Relaxed structures from a DFT study of these cases:
- CF3COOH adsorbed on amorphous Al2O3 with 7.2 OH per nm²
- the reaction CF3COOH → C2O2F3* + H* on amorphous Al2O3 with 7.2 OH per nm²
- the reaction OH* + CF3COOH → O2CCF3* + H2O on amorphous Al2O3 with 7.2 OH per nm²
- the reaction CF3COOH → O2CCF3* + H* on amorphous Al2O3 with 7.2 OH per nm²

They can include metastable forms and reference structures, such as a clean host or a free molecule. Learned potentials proposed many of the starting structures, and made any amorphous part.

A slab (Al36C2F3H15O63), relaxed in r2SCAN+rVV10 with the first 52 atoms held:
119
Lattice="10.3634 0 0 -0.0736 10.699 0 0 0 30" pbc="T T F"
H 0.559 4.656 6
H 9.607 0.713 6.198
H 5.632 10.403 6.731
O 0.467 5.129 6.828
O 9.748 10.666 6.761
H 9.216 6.821 7.071
O 5.081 10.394 7.52
H 5.85 3.325 7.611
H 1.074 0.032 7.696
O 8.667 6.339 7.703
O 9.895 2.857 7.856
O 7.309 9.059 7.923
O 7.394 1.112 8.008
O 5.21 2.731 8.013
O 2.407 3.369 8.13
Al 9.449 4.684 8.081
Al 1.776 5.05 8.104
O 2.843 6.349 8.106
Al 8.641 10.293 8.097
O 1.708 0.529 8.281
Al 1.059 2.227 8.485
Al 5.694 1.061 8.626
O 7.882 4.029 8.639
O 9.609 8.793 8.656
Al 8.473 2.212 8.85
Al 5.698 9.097 8.78
Al 8.071 7.672 8.858
O 3.776 9.044 9.201
Al 3.864 3.176 9.336
O 0.419 4.942 9.326
O 9.387 0.712 9.424
Al 3.141 7.388 9.432
O 4.031 1.361 9.509
O 6.329 7.542 9.528
Al 2.936 10.63 9.5
O 5.972 10.427 9.972
Al 6.879 4.149 10.114
O 0.801 2.328 10.245
O 5.134 4.168 10.174
Al 10.305 8.272 10.16
O 1.593 7.613 10.329
O 9.011 7.104 10.36
O 7.605 2.534 10.503
O 2.728 4.054 10.619
Al 0.226 0.58 10.739
O 4.096 6.629 10.674
Al 0.954 4.024 10.782
O 1.936 10.629 10.955
O 7.274 5.504 11.122
Al 5.875 6.843 11.183
O 9.971 9.604 11.252
Al 4.009 4.947 11.604
Al 5.889 10.117 11.642
Al 8.886 5.932 11.725
O 10.065 4.555 11.963
Al 8.019 1.815 12.089
Al 2.005 7.277 12.071
O 9.738 1.316 12.203
O 6.373 8.444 12.202
O 4.387 10.542 12.495
O 6.88 0.557 12.581
O 2.479 5.651 12.565
O 5.233 5.981 12.616
O 0.292 7.44 12.66
Al 2.552 10.399 12.682
O 4.502 3.588 12.782
Al 10.102 9.146 12.902
O 2.761 8.531 13.053
O 7.643 3.114 13.191
O 2.302 1.444 13.296
O 8.629 5.941 13.549
O 0.897 10.241 13.524
Al 0.38 1.228 13.718
Al 3.517 2.547 13.784
Al 6.027 3.331 13.782
Al 9.667 4.349 13.843
Al 7.078 8.478 13.881
Al 5.363 0.224 14.035
O 8.828 8.607 13.958
Al 2.267 5.394 14.295
Al 5.164 6.137 14.32
O 0.216 2.887 14.389
Al 9.977 7.036 14.401
O 5.067 1.905 14.48
O 0.566 5.513 14.562
H 1.612 3.336 14.8
O 2.58 3.708 14.787
O 6.62 9.968 14.78
O 9.419 0.83 14.932
O 6.017 4.694 14.894
O 3.517 6.544 14.874
O 6.514 7.134 14.857
Al 2.873 8.333 14.917
O 3.889 9.994 14.901
O 1.021 8.043 15.145
Al 7.588 5.6 15.317
O 8.672 4.167 15.385
Al 8.026 10.649 15.665
Al 9.235 2.497 15.785
H 3.905 10.043 15.875
O 8.971 6.849 15.977
H 0.911 8.27 16.077
O 7.603 1.581 16.288
H 8.664 7.742 16.303
O 3.032 8.565 16.684
O 8.419 9.385 16.807
H 7.06 1.841 17.034
O 7.129 5.348 17.239
H 9.298 6.141 17.165
H 3.308 7.831 17.231
O 9.984 2.459 17.342
H 0.301 3.082 17.593
H 8.927 9.633 17.582
C 8 5.167 18.097
O 9.205 5.587 18.073
F 7.02 3.211 18.977
C 7.601 4.362 19.349
F 8.636 4.088 20.127
F 6.705 5.066 20.054

A slab (Al36C2F3H15O63), relaxed in r2SCAN+rVV10 with the first 52 atoms held:
119
Lattice="10.3634 0 0 -0.0736 10.699 0 0 0 30" pbc="T T F"
H 0.559 4.656 6
H 9.607 0.713 6.198
H 5.632 10.403 6.731
O 0.467 5.129 6.828
O 9.748 10.666 6.761
H 9.216 6.821 7.071
O 5.081 10.394 7.52
H 5.85 3.325 7.611
H 1.074 0.032 7.696
O 8.667 6.339 7.703
O 9.895 2.857 7.856
O 7.309 9.059 7.923
O 7.394 1.112 8.008
O 5.21 2.731 8.013
O 2.407 3.369 8.13
Al 9.449 4.684 8.081
Al 1.776 5.05 8.104
O 2.843 6.349 8.106
Al 8.641 10.293 8.097
O 1.708 0.529 8.281
Al 1.059 2.227 8.485
Al 5.694 1.061 8.626
O 7.882 4.029 8.639
O 9.609 8.793 8.656
Al 8.473 2.212 8.85
Al 5.698 9.097 8.78
Al 8.071 7.672 8.858
O 3.776 9.044 9.201
Al 3.864 3.176 9.336
O 0.419 4.942 9.326
O 9.387 0.712 9.424
Al 3.141 7.388 9.432
O 4.031 1.361 9.509
O 6.329 7.542 9.528
Al 2.936 10.63 9.5
O 5.972 10.427 9.972
Al 6.879 4.149 10.114
O 0.801 2.328 10.245
O 5.134 4.168 10.174
Al 10.305 8.272 10.16
O 1.593 7.613 10.329
O 9.011 7.104 10.36
O 7.605 2.534 10.503
O 2.728 4.054 10.619
Al 0.226 0.58 10.739
O 4.096 6.629 10.674
Al 0.954 4.024 10.782
O 1.936 10.629 10.955
O 7.274 5.504 11.122
Al 5.875 6.843 11.183
O 9.971 9.604 11.252
Al 4.009 4.947 11.604
Al 5.913 10.11 11.645
Al 8.882 5.946 11.708
O 10.044 4.548 11.947
Al 8.035 1.806 12.076
Al 1.989 7.271 12.084
O 9.761 1.32 12.22
O 6.384 8.427 12.192
O 4.403 10.533 12.49
O 6.923 0.542 12.565
O 2.469 5.646 12.561
O 5.236 5.966 12.621
O 0.276 7.464 12.681
Al 2.569 10.379 12.681
O 4.523 3.556 12.763
Al 10.089 9.151 12.904
O 2.767 8.522 13.054
O 7.685 3.067 13.243
O 2.316 1.433 13.309
O 8.631 6.001 13.499
O 0.91 10.221 13.516
Al 0.453 1.205 13.692
Al 3.5 2.589 13.829
Al 6.03 3.342 13.767
Al 9.62 4.433 13.805
Al 7.057 8.44 13.881
Al 5.317 0.213 14.048
O 8.798 8.751 14.011
Al 2.265 5.347 14.305
Al 5.155 6.109 14.332
O 0.233 2.915 14.357
Al 9.969 7.033 14.445
O 5.085 1.906 14.502
O 0.552 5.506 14.528
H 1.204 3.269 14.664
O 2.564 3.707 14.775
O 6.571 9.945 14.756
O 6.026 4.674 14.917
O 3.504 6.539 14.867
O 6.482 7.127 14.873
Al 2.862 8.31 14.923
O 3.831 10.021 14.895
O 9.511 0.845 14.968
O 1.012 8.043 15.17
O 8.649 4.173 15.361
Al 7.563 5.629 15.493
Al 8.086 10.532 15.524
Al 9.056 2.485 15.615
O 8.947 6.817 15.936
H 3.836 10.057 15.87
H 0.897 8.238 16.11
O 7.572 1.505 16.168
H 6.681 1.813 16.346
H 8.696 7.666 16.358
O 3.061 8.577 16.681
O 8.515 9.442 16.81
O 9.866 2.75 17.258
O 7.04 5.562 17.275
H 3.281 7.842 17.252
H 7.98 9.397 17.603
H 9.379 3.524 17.744
H 9.998 2.027 17.878
C 7.651 5.274 18.341
O 8.6 4.514 18.543
F 7.245 7.36 19.391
C 7.071 6.032 19.564
F 5.755 5.807 19.68
F 7.656 5.687 20.706

A slab (Al36C2F3H15O63), relaxed in r2SCAN+rVV10 with the first 52 atoms held:
119
Lattice="10.3634 0 0 -0.0736 10.699 0 0 0 30" pbc="T T F"
H 0.559 4.656 6
H 9.607 0.713 6.198
H 5.632 10.403 6.731
O 0.467 5.129 6.828
O 9.748 10.666 6.761
H 9.216 6.821 7.071
O 5.081 10.394 7.52
H 5.85 3.325 7.611
H 1.074 0.032 7.696
O 8.667 6.339 7.703
O 9.895 2.857 7.856
O 7.309 9.059 7.923
O 7.394 1.112 8.008
O 5.21 2.731 8.013
O 2.407 3.369 8.13
Al 9.449 4.684 8.081
Al 1.776 5.05 8.104
O 2.843 6.349 8.106
Al 8.641 10.293 8.097
O 1.708 0.529 8.281
Al 1.059 2.227 8.485
Al 5.694 1.061 8.626
O 7.882 4.029 8.639
O 9.609 8.793 8.656
Al 8.473 2.212 8.85
Al 5.698 9.097 8.78
Al 8.071 7.672 8.858
O 3.776 9.044 9.201
Al 3.864 3.176 9.336
O 0.419 4.942 9.326
O 9.387 0.712 9.424
Al 3.141 7.388 9.432
O 4.031 1.361 9.509
O 6.329 7.542 9.528
Al 2.936 10.63 9.5
O 5.972 10.427 9.972
Al 6.879 4.149 10.114
O 0.801 2.328 10.245
O 5.134 4.168 10.174
Al 10.305 8.272 10.16
O 1.593 7.613 10.329
O 9.011 7.104 10.36
O 7.605 2.534 10.503
O 2.728 4.054 10.619
Al 0.226 0.58 10.739
O 4.096 6.629 10.674
Al 0.954 4.024 10.782
O 1.936 10.629 10.955
O 7.274 5.504 11.122
Al 5.875 6.843 11.183
O 9.971 9.604 11.252
Al 4.009 4.947 11.604
Al 5.927 10.119 11.635
Al 8.889 5.94 11.699
O 10.052 4.552 11.961
Al 8.03 1.815 12.084
Al 1.968 7.261 12.078
O 9.758 1.336 12.222
O 6.382 8.432 12.176
O 4.416 10.536 12.439
O 6.952 0.523 12.567
O 2.454 5.642 12.564
O 5.231 5.969 12.622
O 0.242 7.435 12.68
Al 2.583 10.39 12.731
O 4.488 3.58 12.781
Al 10.083 9.146 12.904
O 2.736 8.502 13.047
O 7.621 3.104 13.198
O 2.277 1.47 13.255
O 8.601 5.943 13.511
O 0.887 10.223 13.545
Al 0.43 1.208 13.713
Al 3.453 2.6 13.835
Al 5.989 3.332 13.771
Al 9.673 4.382 13.81
Al 7.033 8.5 13.857
Al 5.259 0.228 14.028
O 8.786 8.68 13.99
Al 2.251 5.366 14.309
Al 5.102 6.139 14.325
O 0.263 2.914 14.381
O 5.043 1.912 14.484
O 0.533 5.527 14.548
Al 9.946 7.055 14.474
H 1.224 3.256 14.699
O 3.608 10.142 14.711
O 2.575 3.745 14.803
O 6.47 7.141 14.798
O 6.513 9.967 14.762
O 9.409 0.886 14.937
O 6.026 4.711 14.915
O 3.469 6.573 14.877
Al 2.82 8.366 14.926
Al 7.614 5.641 15.08
O 0.958 8.061 15.199
O 8.631 4.153 15.344
H 3.254 10.653 15.477
Al 8 10.605 15.576
Al 9.09 2.49 15.754
O 8.828 6.746 15.941
H 0.767 8.476 16.049
O 2.329 1.076 16.272
O 7.561 1.528 16.28
H 8.541 7.598 16.336
O 3.089 8.667 16.645
H 6.752 1.785 16.725
O 8.464 9.395 16.741
H 3.029 7.922 17.243
F 4.752 0.55 17.278
O 10.009 2.654 17.269
C 2.46 1.223 17.479
H 10.09 3.575 17.535
H 8.381 9.583 17.677
H 0.684 2.026 17.804
C 3.822 0.944 18.166
O 1.585 1.635 18.315
F 4.28 2.074 18.735
F 3.722 0.014 19.111

A slab (Al36C2F3H15O63), relaxed in r2SCAN+rVV10 with the first 52 atoms held:
119
Lattice="10.3634 0 0 -0.0736 10.699 0 0 0 30" pbc="T T F"
H 0.559 4.656 6
H 9.607 0.713 6.198
H 5.632 10.403 6.731
O 0.467 5.129 6.828
O 9.748 10.666 6.761
H 9.216 6.821 7.071
O 5.081 10.394 7.52
H 5.85 3.325 7.611
H 1.074 0.032 7.696
O 8.667 6.339 7.703
O 9.895 2.857 7.856
O 7.309 9.059 7.923
O 7.394 1.112 8.008
O 5.21 2.731 8.013
O 2.407 3.369 8.13
Al 9.449 4.684 8.081
Al 1.776 5.05 8.104
O 2.843 6.349 8.106
Al 8.641 10.293 8.097
O 1.708 0.529 8.281
Al 1.059 2.227 8.485
Al 5.694 1.061 8.626
O 7.882 4.029 8.639
O 9.609 8.793 8.656
Al 8.473 2.212 8.85
Al 5.698 9.097 8.78
Al 8.071 7.672 8.858
O 3.776 9.044 9.201
Al 3.864 3.176 9.336
O 0.419 4.942 9.326
O 9.387 0.712 9.424
Al 3.141 7.388 9.432
O 4.031 1.361 9.509
O 6.329 7.542 9.528
Al 2.936 10.63 9.5
O 5.972 10.427 9.972
Al 6.879 4.149 10.114
O 0.801 2.328 10.245
O 5.134 4.168 10.174
Al 10.305 8.272 10.16
O 1.593 7.613 10.329
O 9.011 7.104 10.36
O 7.605 2.534 10.503
O 2.728 4.054 10.619
Al 0.226 0.58 10.739
O 4.096 6.629 10.674
Al 0.954 4.024 10.782
O 1.936 10.629 10.955
O 7.274 5.504 11.122
Al 5.875 6.843 11.183
O 9.971 9.604 11.252
Al 4.009 4.947 11.604
Al 5.891 10.108 11.641
Al 8.888 5.936 11.714
O 10.063 4.553 11.95
Al 8.015 1.804 12.083
Al 2 7.284 12.078
O 9.731 1.299 12.213
O 6.371 8.436 12.2
O 4.386 10.556 12.484
O 6.882 0.547 12.578
O 2.479 5.654 12.562
O 5.238 5.968 12.621
O 0.301 7.465 12.68
Al 2.556 10.395 12.684
O 4.503 3.583 12.785
Al 10.102 9.154 12.905
O 2.774 8.534 13.055
O 7.646 3.067 13.233
O 2.296 1.458 13.305
O 8.652 5.985 13.502
O 0.907 10.244 13.519
Al 0.401 1.229 13.711
Al 3.521 2.549 13.791
Al 6.026 3.363 13.785
Al 9.654 4.414 13.833
Al 7.076 8.457 13.883
Al 5.355 0.227 14.024
O 8.819 8.692 13.986
Al 2.265 5.41 14.294
Al 5.171 6.133 14.33
O 0.134 2.89 14.357
Al 9.96 7.042 14.436
O 5.076 1.913 14.498
O 0.57 5.515 14.554
O 2.583 3.715 14.795
O 6.591 9.957 14.77
H 1.638 3.359 14.852
O 6.006 4.69 14.934
O 3.515 6.549 14.873
O 6.497 7.141 14.87
Al 2.871 8.339 14.924
O 3.858 10.035 14.885
O 9.493 0.793 15.01
O 1.026 8.048 15.166
O 8.631 4.191 15.375
Al 7.57 5.638 15.505
Al 9.096 2.5 15.577
Al 8.044 10.576 15.618
O 8.958 6.826 15.944
H 3.878 10.076 15.859
H 0.897 8.247 16.103
O 7.57 1.56 16.18
H 6.714 1.905 16.44
H 8.704 7.674 16.362
O 3.09 8.599 16.676
O 8.457 9.453 16.875
O 9.875 2.754 17.258
O 7.031 5.61 17.284
H 3.26 7.86 17.257
H 7.871 9.299 17.617
H 9.378 3.521 17.726
H 9.952 2.022 17.878
C 7.667 5.334 18.341
O 8.586 4.539 18.539
F 7.472 7.475 19.331
C 7.176 6.172 19.549
F 5.847 6.081 19.695
F 7.748 5.812 20.693

A slab (Al36C2F3H15O63), relaxed in r2SCAN+rVV10 with the first 52 atoms held:
119
Lattice="10.3634 0 0 -0.0736 10.699 0 0 0 30" pbc="T T F"
H 0.559 4.656 6
H 9.607 0.713 6.198
H 5.632 10.403 6.731
O 0.467 5.129 6.828
O 9.748 10.666 6.761
H 9.216 6.821 7.071
O 5.081 10.394 7.52
H 5.85 3.325 7.611
H 1.074 0.032 7.696
O 8.667 6.339 7.703
O 9.895 2.857 7.856
O 7.309 9.059 7.923
O 7.394 1.112 8.008
O 5.21 2.731 8.013
O 2.407 3.369 8.13
Al 9.449 4.684 8.081
Al 1.776 5.05 8.104
O 2.843 6.349 8.106
Al 8.641 10.293 8.097
O 1.708 0.529 8.281
Al 1.059 2.227 8.485
Al 5.694 1.061 8.626
O 7.882 4.029 8.639
O 9.609 8.793 8.656
Al 8.473 2.212 8.85
Al 5.698 9.097 8.78
Al 8.071 7.672 8.858
O 3.776 9.044 9.201
Al 3.864 3.176 9.336
O 0.419 4.942 9.326
O 9.387 0.712 9.424
Al 3.141 7.388 9.432
O 4.031 1.361 9.509
O 6.329 7.542 9.528
Al 2.936 10.63 9.5
O 5.972 10.427 9.972
Al 6.879 4.149 10.114
O 0.801 2.328 10.245
O 5.134 4.168 10.174
Al 10.305 8.272 10.16
O 1.593 7.613 10.329
O 9.011 7.104 10.36
O 7.605 2.534 10.503
O 2.728 4.054 10.619
Al 0.226 0.58 10.739
O 4.096 6.629 10.674
Al 0.954 4.024 10.782
O 1.936 10.629 10.955
O 7.274 5.504 11.122
Al 5.875 6.843 11.183
O 9.971 9.604 11.252
Al 4.009 4.947 11.604
Al 5.928 10.122 11.638
Al 8.888 5.94 11.698
O 10.052 4.552 11.961
Al 8.033 1.814 12.081
Al 1.97 7.261 12.079
O 9.762 1.337 12.222
O 6.379 8.432 12.178
O 4.417 10.535 12.452
O 6.971 0.513 12.559
O 2.451 5.639 12.562
O 5.232 5.966 12.619
O 0.246 7.438 12.683
Al 2.578 10.385 12.73
O 4.487 3.579 12.783
Al 10.08 9.146 12.903
O 2.74 8.499 13.05
O 7.618 3.099 13.197
O 2.276 1.465 13.253
O 8.603 5.947 13.508
O 0.887 10.22 13.543
Al 0.43 1.206 13.713
Al 3.452 2.595 13.828
Al 5.989 3.329 13.774
Al 9.675 4.386 13.808
Al 7.034 8.506 13.858
O 8.787 8.678 13.991
Al 5.24 0.218 14.051
Al 2.25 5.361 14.306
Al 5.104 6.136 14.322
O 0.261 2.914 14.381
O 5.037 1.909 14.488
O 0.533 5.529 14.548
Al 9.949 7.059 14.475
H 1.235 3.259 14.695
O 3.599 10.133 14.732
O 2.564 3.734 14.8
O 6.469 7.143 14.794
O 6.512 9.975 14.766
O 9.421 0.885 14.948
O 6.028 4.71 14.913
O 3.47 6.558 14.871
Al 2.825 8.353 14.931
Al 7.615 5.644 15.075
O 0.963 8.061 15.205
O 8.63 4.158 15.337
H 3.243 10.635 15.503
Al 7.996 10.621 15.586
Al 9.111 2.5 15.747
O 8.828 6.749 15.941
H 0.779 8.463 16.063
O 2.344 1.104 16.266
O 7.576 1.553 16.284
H 8.538 7.601 16.334
O 3.121 8.615 16.648
H 6.759 1.843 16.694
O 8.445 9.404 16.748
H 3.066 7.852 17.223
F 4.78 0.549 17.257
C 2.627 1.599 17.35
O 10.024 2.737 17.266
H 9.928 3.654 17.544
H 0.841 2.405 17.694
F 4.724 2.675 17.65
H 8.329 9.581 17.682
C 4.081 1.507 17.883
O 1.864 2.247 18.136
F 4.127 1.267 19.19

A slab (Al36C2F3H15O63), relaxed in r2SCAN+rVV10 with the first 52 atoms held:
119
Lattice="10.3634 0 0 -0.0736 10.699 0 0 0 30" pbc="T T F"
H 0.559 4.656 6
H 9.607 0.713 6.198
H 5.632 10.403 6.731
O 0.467 5.129 6.828
O 9.748 10.666 6.761
H 9.216 6.821 7.071
O 5.081 10.394 7.52
H 5.85 3.325 7.611
H 1.074 0.032 7.696
O 8.667 6.339 7.703
O 9.895 2.857 7.856
O 7.309 9.059 7.923
O 7.394 1.112 8.008
O 5.21 2.731 8.013
O 2.407 3.369 8.13
Al 9.449 4.684 8.081
Al 1.776 5.05 8.104
O 2.843 6.349 8.106
Al 8.641 10.293 8.097
O 1.708 0.529 8.281
Al 1.059 2.227 8.485
Al 5.694 1.061 8.626
O 7.882 4.029 8.639
O 9.609 8.793 8.656
Al 8.473 2.212 8.85
Al 5.698 9.097 8.78
Al 8.071 7.672 8.858
O 3.776 9.044 9.201
Al 3.864 3.176 9.336
O 0.419 4.942 9.326
O 9.387 0.712 9.424
Al 3.141 7.388 9.432
O 4.031 1.361 9.509
O 6.329 7.542 9.528
Al 2.936 10.63 9.5
O 5.972 10.427 9.972
Al 6.879 4.149 10.114
O 0.801 2.328 10.245
O 5.134 4.168 10.174
Al 10.305 8.272 10.16
O 1.593 7.613 10.329
O 9.011 7.104 10.36
O 7.605 2.534 10.503
O 2.728 4.054 10.619
Al 0.226 0.58 10.739
O 4.096 6.629 10.674
Al 0.954 4.024 10.782
O 1.936 10.629 10.955
O 7.274 5.504 11.122
Al 5.875 6.843 11.183
O 9.971 9.604 11.252
Al 4.009 4.947 11.604
Al 5.923 10.118 11.638
Al 8.886 5.932 11.704
O 10.068 4.56 11.969
Al 8.019 1.822 12.093
Al 1.972 7.257 12.067
O 9.753 1.341 12.206
O 6.386 8.438 12.189
O 4.412 10.533 12.457
O 6.939 0.523 12.578
O 2.472 5.651 12.572
O 5.229 5.977 12.624
O 0.268 7.449 12.691
Al 2.575 10.411 12.717
O 4.495 3.579 12.782
Al 10.086 9.152 12.899
O 2.74 8.516 13.016
O 7.596 3.124 13.17
O 2.287 1.465 13.284
O 8.62 5.946 13.516
O 0.88 10.234 13.557
Al 0.394 1.226 13.711
Al 3.464 2.607 13.847
Al 5.992 3.334 13.787
Al 9.703 4.391 13.834
Al 7.055 8.511 13.872
Al 5.279 0.232 14.031
O 8.81 8.657 13.984
Al 2.272 5.374 14.315
Al 5.125 6.145 14.326
O 0.314 2.932 14.369
O 5.043 1.906 14.493
Al 9.96 7.074 14.481
O 0.562 5.561 14.559
H 1.254 3.262 14.694
O 2.631 3.774 14.818
O 6.482 7.151 14.808
Al 2.834 8.376 14.848
O 6.526 9.975 14.789
O 3.591 10.11 14.754
O 9.348 0.944 14.877
O 6.036 4.721 14.922
O 3.481 6.618 14.879
Al 7.64 5.63 15.093
O 8.652 4.142 15.33
O 1.017 8.097 15.251
H 3.238 0.013 15.452
Al 7.99 10.677 15.616
Al 9.139 2.509 15.872
O 8.847 6.757 15.939
H 0.691 8.708 15.925
O 7.564 1.57 16.343
H 8.563 7.6 16.351
O 2.716 1.051 16.464
O 3.272 8.555 16.681
O 8.526 9.436 16.718
H 6.862 1.803 16.954
H 3.667 9.427 17.14
O 10.055 2.437 17.313
H 0.623 2.652 17.346
H 3.246 7.813 17.288
C 3.547 0.949 17.388
H 8.727 9.694 17.62
F 5.064 2.737 17.702
O 4.127 10.635 17.735
F 2.966 3.189 18.025
C 3.888 2.238 18.174
F 4.049 2.009 19.477

A slab (Al36C2F3H15O63), relaxed in r2SCAN+rVV10 with the first 52 atoms held:
119
Lattice="10.3634 0 0 -0.0736 10.699 0 0 0 30" pbc="T T F"
H 0.559 4.656 6
H 9.607 0.713 6.198
H 5.632 10.403 6.731
O 0.467 5.129 6.828
O 9.748 10.666 6.761
H 9.216 6.821 7.071
O 5.081 10.394 7.52
H 5.85 3.325 7.611
H 1.074 0.032 7.696
O 8.667 6.339 7.703
O 9.895 2.857 7.856
O 7.309 9.059 7.923
O 7.394 1.112 8.008
O 5.21 2.731 8.013
O 2.407 3.369 8.13
Al 9.449 4.684 8.081
Al 1.776 5.05 8.104
O 2.843 6.349 8.106
Al 8.641 10.293 8.097
O 1.708 0.529 8.281
Al 1.059 2.227 8.485
Al 5.694 1.061 8.626
O 7.882 4.029 8.639
O 9.609 8.793 8.656
Al 8.473 2.212 8.85
Al 5.698 9.097 8.78
Al 8.071 7.672 8.858
O 3.776 9.044 9.201
Al 3.864 3.176 9.336
O 0.419 4.942 9.326
O 9.387 0.712 9.424
Al 3.141 7.388 9.432
O 4.031 1.361 9.509
O 6.329 7.542 9.528
Al 2.936 10.63 9.5
O 5.972 10.427 9.972
Al 6.879 4.149 10.114
O 0.801 2.328 10.245
O 5.134 4.168 10.174
Al 10.305 8.272 10.16
O 1.593 7.613 10.329
O 9.011 7.104 10.36
O 7.605 2.534 10.503
O 2.728 4.054 10.619
Al 0.226 0.58 10.739
O 4.096 6.629 10.674
Al 0.954 4.024 10.782
O 1.936 10.629 10.955
O 7.274 5.504 11.122
Al 5.875 6.843 11.183
O 9.971 9.604 11.252
Al 4.009 4.947 11.604
Al 5.896 10.116 11.643
Al 8.885 5.933 11.725
O 10.063 4.559 11.961
Al 8.023 1.817 12.09
Al 2.015 7.278 12.068
O 9.739 1.311 12.203
O 6.379 8.442 12.205
O 4.395 10.539 12.496
O 6.886 0.555 12.583
O 2.481 5.652 12.569
O 5.232 5.983 12.618
O 0.299 7.443 12.648
Al 2.558 10.4 12.679
O 4.501 3.583 12.777
Al 10.108 9.149 12.901
O 2.769 8.533 13.05
O 7.644 3.118 13.19
O 2.308 1.443 13.296
O 0.903 10.243 13.52
O 8.638 5.95 13.556
Al 0.39 1.232 13.715
Al 3.52 2.546 13.788
Al 6.023 3.325 13.773
Al 9.66 4.352 13.844
Al 7.085 8.466 13.883
Al 5.375 0.219 14.036
O 8.838 8.596 13.963
Al 2.268 5.395 14.3
Al 5.159 6.138 14.321
O 0.211 2.893 14.367
Al 9.991 7.033 14.372
O 5.072 1.899 14.476
O 0.566 5.515 14.568
H 1.622 3.339 14.818
O 2.586 3.71 14.788
O 6.639 9.962 14.783
O 9.443 0.827 14.942
O 5.991 4.68 14.891
O 3.514 6.553 14.877
O 6.526 7.119 14.858
Al 2.875 8.34 14.918
O 3.91 9.983 14.904
O 1.019 8.045 15.122
O 8.672 4.168 15.392
Al 7.54 5.561 15.364
Al 8.048 10.646 15.663
Al 9.265 2.5 15.792
H 3.911 10.052 15.876
O 9.002 6.917 16.011
H 0.895 8.335 16.034
O 7.632 1.564 16.311
H 8.71 7.854 16.333
O 2.996 8.609 16.678
O 8.479 9.343 16.769
H 9.282 6.372 16.895
H 7.097 1.83 17.061
O 7.131 5.425 17.207
O 10.122 2.442 17.284
H 3.092 7.878 17.286
H 8.983 9.57 17.555
H 0.115 3.231 17.69
C 8.01 5.249 18.097
O 9.192 5.632 18.083
F 7.021 3.261 18.918
C 7.512 4.452 19.322
F 6.521 5.114 19.932
F 8.477 4.225 20.202

A slab (Al36C2F3H13O62), relaxed in r2SCAN+rVV10 with the first 52 atoms held:
116
Lattice="10.3634 0 0 -0.0736 10.699 0 0 0 30" pbc="T T F"
H 0.559 4.656 6
H 9.607 0.713 6.198
H 5.632 10.403 6.731
O 0.467 5.129 6.828
O 9.748 10.666 6.761
H 9.216 6.821 7.071
O 5.081 10.394 7.52
H 5.85 3.325 7.611
H 1.074 0.032 7.696
O 8.667 6.339 7.703
O 9.895 2.857 7.856
O 7.309 9.059 7.923
O 7.394 1.112 8.008
O 5.21 2.731 8.013
O 2.407 3.369 8.13
Al 9.449 4.684 8.081
Al 1.776 5.05 8.104
O 2.843 6.349 8.106
Al 8.641 10.293 8.097
O 1.708 0.529 8.281
Al 1.059 2.227 8.485
Al 5.694 1.061 8.626
O 7.882 4.029 8.639
O 9.609 8.793 8.656
Al 8.473 2.212 8.85
Al 5.698 9.097 8.78
Al 8.071 7.672 8.858
O 3.776 9.044 9.201
Al 3.864 3.176 9.336
O 0.419 4.942 9.326
O 9.387 0.712 9.424
Al 3.141 7.388 9.432
O 4.031 1.361 9.509
O 6.329 7.542 9.528
Al 2.936 10.63 9.5
O 5.972 10.427 9.972
Al 6.879 4.149 10.114
O 0.801 2.328 10.245
O 5.134 4.168 10.174
Al 10.305 8.272 10.16
O 1.593 7.613 10.329
O 9.011 7.104 10.36
O 7.605 2.534 10.503
O 2.728 4.054 10.619
Al 0.226 0.58 10.739
O 4.096 6.629 10.674
Al 0.954 4.024 10.782
O 1.936 10.629 10.955
O 7.274 5.504 11.122
Al 5.875 6.843 11.183
O 9.971 9.604 11.252
Al 4.009 4.947 11.604
Al 8.877 5.932 11.715
Al 5.974 10.144 11.703
O 10.031 4.538 11.937
Al 8.146 1.888 12.029
Al 1.956 7.275 12.1
O 9.831 1.38 12.167
O 6.359 8.415 12.162
O 2.439 5.646 12.549
O 4.426 10.522 12.546
O 7.244 0.461 12.617
O 5.22 5.962 12.623
O 4.552 3.525 12.719
Al 2.524 10.358 12.667
O 0.225 7.495 12.753
Al 10.019 9.181 12.924
O 2.742 8.514 13.077
O 7.665 3.111 13.156
O 2.336 1.41 13.268
O 8.649 5.989 13.511
O 0.877 10.228 13.506
Al 0.477 1.24 13.667
Al 3.493 2.593 13.773
Al 6.029 3.269 13.77
Al 9.598 4.352 13.827
Al 6.927 8.371 13.878
O 8.562 9.101 13.908
Al 4.942 0.105 14.247
O 0.321 2.93 14.272
Al 2.282 5.304 14.295
Al 5.126 6.035 14.34
Al 7.871 0.136 14.411
O 5.006 1.84 14.467
O 0.574 5.431 14.542
Al 10.022 6.911 14.482
H 1.206 3.266 14.645
O 9.405 0.927 14.735
O 6.282 9.865 14.656
O 2.683 3.717 14.779
O 6.012 4.605 14.9
O 3.48 6.52 14.854
O 6.437 7.063 14.873
Al 2.78 8.24 14.963
O 3.478 10.044 15.03
O 0.938 8.03 15.205
O 8.636 4.086 15.367
Al 7.539 5.544 15.507
O 7.36 1.47 15.666
Al 8.977 2.374 15.795
O 8.895 6.8 15.85
H 3.445 10.011 16.016
H 6.537 1.624 16.131
H 0.86 8.169 16.16
H 8.668 7.31 16.663
O 2.983 8.454 16.722
O 6.903 5.603 17.23
O 9.794 2.17 17.27
H 3.357 7.797 17.307
H 9.96 2.891 17.874
C 6.912 6.619 18.009
O 7.637 7.605 17.976
F 4.597 6.445 18.496
C 5.814 6.525 19.095
F 5.965 5.427 19.841
F 5.802 7.584 19.893
